Relaxed structures from a DFT study of Se on Cu's site in Cu (Fm-3m)

They can include metastable forms and reference structures, such as a clean host or a free molecule. Learned potentials proposed many of the starting structures, and made any amorphous part.

A periodic cell (Cu215Se), relaxed in r2SCAN:
216
Lattice="0 10.7276 10.7276 10.7276 0 10.7276 10.7276 10.7276 0" pbc="T T T"
Se 0 0 0
Cu 1.836 1.836 0
Cu 3.589 3.589 0
Cu 5.364 5.364 0
Cu 7.138 7.138 0
Cu 8.892 8.892 0
Cu 1.836 0 1.836
Cu 0 1.836 1.836
Cu 3.588 1.794 1.794
Cu 1.794 3.588 1.794
Cu 5.367 3.579 1.791
Cu 3.579 5.367 1.791
Cu 7.149 5.36 1.791
Cu 5.36 7.149 1.791
Cu 8.934 7.14 1.794
Cu 7.14 8.934 1.794
Cu 10.728 8.892 1.836
Cu 8.892 10.728 1.836
Cu 3.589 0 3.589
Cu 1.794 1.794 3.588
Cu 5.367 1.791 3.579
Cu 0 3.589 3.589
Cu 3.58 3.58 3.58
Cu 7.151 3.577 3.577
Cu 1.791 5.367 3.579
Cu 5.364 5.364 3.578
Cu 8.937 5.36 3.579
Cu 7.147 7.147 3.58
Cu 10.728 7.138 3.589
Cu 3.577 7.151 3.577
Cu 5.36 8.937 3.579
Cu 8.934 8.934 3.588
Cu 12.522 8.934 3.588
Cu 7.138 10.728 3.589
Cu 10.728 10.728 3.605
Cu 8.934 12.522 3.588
Cu 5.364 0 5.364
Cu 3.579 1.791 5.367
Cu 7.149 1.791 5.36
Cu 1.791 3.579 5.367
Cu 5.364 3.578 5.364
Cu 8.937 3.579 5.36
Cu 0 5.364 5.364
Cu 3.578 5.364 5.364
Cu 7.15 5.364 5.364
Cu 10.728 5.364 5.364
Cu 1.791 7.149 5.36
Cu 5.364 7.15 5.364
Cu 8.937 7.149 5.367
Cu 3.579 8.937 5.36
Cu 7.149 8.937 5.367
Cu 10.728 8.935 5.371
Cu 5.364 10.728 5.364
Cu 8.935 10.728 5.371
Cu 12.52 10.728 5.371
Cu 10.728 12.52 5.371
Cu 7.138 0 7.138
Cu 5.36 1.791 7.149
Cu 8.934 1.794 7.14
Cu 7.147 3.58 7.147
Cu 10.728 3.589 7.138
Cu 1.791 5.36 7.149
Cu 5.364 5.364 7.15
Cu 8.937 5.367 7.149
Cu 0 7.138 7.138
Cu 3.58 7.147 7.147
Cu 1.794 8.934 7.14
Cu 5.367 8.937 7.149
Cu 3.589 10.728 7.138
Cu 3.577 3.577 7.151
Cu 7.151 7.151 7.151
Cu 10.728 7.152 7.152
Cu 8.939 8.939 7.153
Cu 12.517 8.939 7.153
Cu 7.152 10.728 7.152
Cu 10.728 10.728 7.153
Cu 14.303 10.728 7.152
Cu 8.939 12.517 7.153
Cu 12.517 12.517 7.153
Cu 10.728 14.303 7.152
Cu 8.892 0 8.892
Cu 7.14 1.794 8.934
Cu 10.728 1.836 8.892
Cu 5.36 3.579 8.937
Cu 8.934 3.588 8.934
Cu 12.522 3.588 8.934
Cu 3.579 5.36 8.937
Cu 7.149 5.367 8.937
Cu 10.728 5.371 8.935
Cu 1.794 7.14 8.934
Cu 5.367 7.149 8.937
Cu 8.939 7.153 8.939
Cu 12.517 7.153 8.939
Cu 0 8.892 8.892
Cu 3.588 8.934 8.934
Cu 7.153 8.939 8.939
Cu 10.728 8.941 8.941
Cu 14.302 8.939 8.939
Cu 17.868 8.934 8.934
Cu 1.836 10.728 8.892
Cu 5.371 10.728 8.935
Cu 8.941 10.728 8.941
Cu 12.515 10.728 8.941
Cu 16.084 10.728 8.935
Cu 3.588 12.522 8.934
Cu 7.153 12.517 8.939
Cu 10.728 12.515 8.941
Cu 14.302 12.517 8.939
Cu 8.939 14.302 8.939
Cu 12.517 14.302 8.939
Cu 10.728 16.084 8.935
Cu 8.934 17.868 8.934
Cu 8.892 1.836 10.728
Cu 7.138 3.589 10.728
Cu 10.728 3.605 10.728
Cu 5.364 5.364 10.728
Cu 8.935 5.371 10.728
Cu 12.52 5.371 10.728
Cu 3.589 7.138 10.728
Cu 7.152 7.152 10.728
Cu 10.728 7.153 10.728
Cu 14.303 7.152 10.728
Cu 1.836 8.892 10.728
Cu 5.371 8.935 10.728
Cu 8.941 8.941 10.728
Cu 12.515 8.941 10.728
Cu 16.084 8.935 10.728
Cu 3.605 10.728 10.728
Cu 7.153 10.728 10.728
Cu 10.728 10.728 10.728
Cu 14.302 10.728 10.728
Cu 17.85 10.728 10.728
Cu 5.371 12.52 10.728
Cu 8.941 12.515 10.728
Cu 12.515 12.515 10.728
Cu 16.084 12.52 10.728
Cu 7.152 14.303 10.728
Cu 10.728 14.302 10.728
Cu 14.303 14.303 10.728
Cu 8.935 16.084 10.728
Cu 12.52 16.084 10.728
Cu 10.728 17.85 10.728
Cu 8.934 3.588 12.522
Cu 10.728 5.371 12.52
Cu 8.939 7.153 12.517
Cu 12.517 7.153 12.517
Cu 3.588 8.934 12.522
Cu 7.153 8.939 12.517
Cu 10.728 8.941 12.515
Cu 14.302 8.939 12.517
Cu 5.371 10.728 12.52
Cu 8.941 10.728 12.515
Cu 12.515 10.728 12.515
Cu 16.084 10.728 12.52
Cu 7.153 12.517 12.517
Cu 10.728 12.515 12.515
Cu 14.302 12.517 12.517
Cu 17.868 12.522 12.522
Cu 8.939 14.302 12.517
Cu 12.517 14.302 12.517
Cu 16.088 14.306 12.519
Cu 10.728 16.084 12.52
Cu 14.306 16.088 12.519
Cu 17.877 16.095 12.519
Cu 12.522 17.868 12.522
Cu 16.095 17.877 12.519
Cu 10.728 7.152 14.303
Cu 8.939 8.939 14.302
Cu 12.517 8.939 14.302
Cu 7.152 10.728 14.303
Cu 10.728 10.728 14.302
Cu 14.303 10.728 14.303
Cu 8.939 12.517 14.302
Cu 12.517 12.517 14.302
Cu 16.088 12.519 14.306
Cu 10.728 14.303 14.303
Cu 14.304 14.304 14.304
Cu 17.875 14.308 14.308
Cu 12.519 16.088 14.306
Cu 16.091 16.091 14.305
Cu 19.664 16.095 14.306
Cu 14.308 17.875 14.308
Cu 17.879 17.879 14.304
Cu 16.095 19.664 14.306
Cu 10.728 8.935 16.084
Cu 8.935 10.728 16.084
Cu 12.52 10.728 16.084
Cu 10.728 12.52 16.084
Cu 14.306 12.519 16.088
Cu 17.877 12.519 16.095
Cu 12.519 14.306 16.088
Cu 16.091 14.305 16.091
Cu 19.664 14.306 16.095
Cu 14.305 16.091 16.091
Cu 17.877 16.091 16.091
Cu 12.519 17.877 16.095
Cu 16.091 17.877 16.091
Cu 19.664 17.877 16.088
Cu 14.306 19.664 16.095
Cu 17.877 19.664 16.088
Cu 8.934 8.934 17.868
Cu 10.728 10.728 17.85
Cu 12.522 12.522 17.868
Cu 16.095 12.519 17.877
Cu 14.308 14.308 17.875
Cu 17.879 14.304 17.879
Cu 12.519 16.095 17.877
Cu 16.091 16.091 17.877
Cu 19.664 16.088 17.877
Cu 14.304 17.879 17.879
Cu 17.875 17.875 17.875
Cu 16.088 19.664 17.877
Cu 16.095 14.306 19.664
Cu 14.306 16.095 19.664
Cu 17.877 16.088 19.664
Cu 16.088 17.877 19.664
